Relaxed structures from a DFT study of these cases:
- Zn in place of one Ti atom 1.0 Å below the Si-terminated C54-TiSi2(111) surface; axes a < b < c
- Zn in place of one Ti atom 1.8 Å below the Si-terminated C54-TiSi2(111) surface; axes a < b < c
- Zn in place of one Ti atom 4.7 Å below the Si-terminated C54-TiSi2(111) surface; axes a < b < c

They can include metastable forms, forms that only their symmetry keeps from distorting, and reference structures, such as a clean host or a free molecule. Many lattices were held, and may come from another functional. Learned potentials proposed many of the starting structures, and made any amorphous part.

A slab (36 Si, 17 Ti and 1 Zn atoms), relaxed in rev-vdW-DF2 with the first 15 atoms held:
54
Lattice="7.6399 0 0 -3.5942 8.9087 0 0 0 24.4" pbc="T T F"
Si 1.923 2.756 5.5
Si -1.822 5.725 5.5
Si 2.073 8.695 5.5
Si 4.988 2.775 6.434
Si 1.243 5.744 6.434
Si -2.502 8.714 6.434
Ti 3.425 0.784 6.756
Ti -0.319 3.754 6.756
Ti 3.576 6.724 6.756
Ti 6.49 0.804 7.689
Ti 2.746 3.773 7.689
Ti -0.999 6.743 7.689
Si 1.183 1.783 8.011
Si 5.079 4.752 8.011
Si 1.334 7.722 8.011
Si 4.262 1.835 8.928
Si 0.517 4.796 8.92
Si 4.409 7.774 8.927
Si -1.102 2.861 9.208
Si 2.788 5.833 9.205
Si -0.945 8.806 9.217
Si 1.95 2.852 10.139
Si -1.793 5.825 10.133
Si 2.097 8.797 10.14
Ti 0.392 0.862 10.527
Ti 4.28 3.849 10.499
Ti 0.54 6.796 10.498
Ti -0.308 3.883 11.407
Ti 3.582 6.847 11.415
Ti 3.444 0.904 11.454
Si 5.801 1.829 11.728
Si 2.034 4.813 11.703
Si -1.72 7.786 11.689
Si 1.25 1.958 12.657
Si 5.132 4.932 12.688
Si 1.421 7.829 12.692
Si 3.515 2.956 13.006
Si -0.203 5.895 13.015
Si 3.666 8.888 12.997
Si -1.146 3.105 13.673
Si 2.83 5.913 13.729
Si -0.806 8.777 13.722
Ti 4.995 1.011 14.286
Ti 1.272 3.91 14.348
Ti -2.45 6.941 14.388
Ti 4.457 4.077 15.112
Ti 0.743 6.987 15.13
Zn 0.758 1.131 15.279
Si 3.072 8.24 15.38
Si -0.856 5.14 15.545
Si 2.963 2.218 15.643
Si -0.995 2.778 15.997
Si 2.974 5.942 16.092
Si -0.615 8.856 16.136

A slab (36 Si, 17 Ti and 1 Zn atoms), relaxed in rev-vdW-DF2 with the first 15 atoms held:
54
Lattice="7.6399 0 0 -3.5942 8.9087 0 0 0 24.4" pbc="T T F"
Si 1.923 2.756 5.5
Si -1.822 5.725 5.5
Si 2.073 8.695 5.5
Si 4.988 2.775 6.434
Si 1.243 5.744 6.434
Si -2.502 8.714 6.434
Ti 3.425 0.784 6.756
Ti -0.319 3.754 6.756
Ti 3.576 6.724 6.756
Ti 6.49 0.804 7.689
Ti 2.746 3.773 7.689
Ti -0.999 6.743 7.689
Si 1.183 1.783 8.011
Si 5.079 4.752 8.011
Si 1.334 7.722 8.011
Si 4.255 1.834 8.928
Si 0.509 4.797 8.935
Si 4.415 7.763 8.929
Si -1.101 2.858 9.221
Si 2.788 5.829 9.216
Si -0.949 8.79 9.21
Si 1.947 2.866 10.139
Si -1.804 5.836 10.15
Si 2.104 8.789 10.131
Ti 0.404 0.864 10.511
Ti 4.289 3.838 10.52
Ti 0.545 6.804 10.518
Ti 3.43 0.91 11.393
Ti -0.319 3.871 11.442
Ti 3.57 6.868 11.418
Si 5.787 1.827 11.68
Si 2.047 4.8 11.75
Si -1.723 7.785 11.752
Si 1.277 1.927 12.717
Si 5.164 4.864 12.735
Si 1.365 7.96 12.741
Si 7.303 0.002 12.979
Si 3.52 2.958 12.992
Si -0.215 5.925 12.994
Si 2.829 5.975 13.745
Si -0.809 8.889 13.747
Si -1.081 2.86 13.776
Ti 1.285 3.96 14.35
Ti -2.465 6.911 14.321
Ti 0.677 7.035 15.148
Ti 0.54 1.029 15.159
Ti 4.463 3.96 15.172
Si 2.801 2.123 15.517
Si -0.923 5.184 15.511
Si 3.017 8.005 15.467
Zn 5.076 1.069 15.703
Si 2.795 5.664 16.103
Si -1.048 8.638 16.135
Si -0.818 2.94 16.178

A slab (36 Si, 17 Ti and 1 Zn atoms), relaxed in rev-vdW-DF2 with the first 15 atoms held:
54
Lattice="7.6399 0 0 -3.5942 8.9087 0 0 0 24.4" pbc="T T F"
Si 1.923 2.756 5.5
Si -1.822 5.725 5.5
Si 2.073 8.695 5.5
Si 4.988 2.775 6.434
Si 1.243 5.744 6.434
Si -2.502 8.714 6.434
Ti 3.425 0.784 6.756
Ti -0.319 3.754 6.756
Ti 3.576 6.724 6.756
Ti 6.49 0.804 7.689
Ti 2.746 3.773 7.689
Ti -0.999 6.743 7.689
Si 1.183 1.783 8.011
Si 5.079 4.752 8.011
Si 1.334 7.722 8.011
Si 4.306 1.898 8.828
Si 0.517 4.819 8.924
Si 4.42 7.751 8.94
Si -1.002 8.813 9.122
Si -1.08 2.859 9.232
Si 2.811 5.82 9.229
Si 1.872 2.973 10.088
Si -1.794 5.841 10.14
Si 2.184 8.752 10.12
Ti 0.396 0.884 10.507
Ti 4.297 3.815 10.533
Ti 0.567 6.818 10.537
Zn 3.379 0.974 11.248
Ti -0.281 3.913 11.422
Ti 3.641 6.846 11.427
Si 5.833 1.831 11.798
Si 2.086 4.806 11.767
Si -1.645 7.743 11.786
Si 1.188 1.964 12.723
Si 5.212 4.9 12.731
Si 1.508 7.799 12.776
Si 3.576 3.006 12.994
Si -0.169 5.935 13.013
Si 3.721 8.883 12.983
Si 2.828 0.002 13.849
Si -0.989 3.028 13.763
Si 2.936 5.934 13.777
Ti 5.159 0.992 14.42
Ti 1.383 3.934 14.395
Ti -2.359 6.945 14.355
Ti 0.58 1.01 15.122
Ti 4.481 4 15.156
Ti 0.719 6.984 15.17
Si 2.911 2.044 15.446
Si -0.852 5.097 15.537
Si 3.055 8.021 15.512
Si -0.98 2.756 16.108
Si 2.851 5.693 16.133
Si -0.944 8.629 16.226
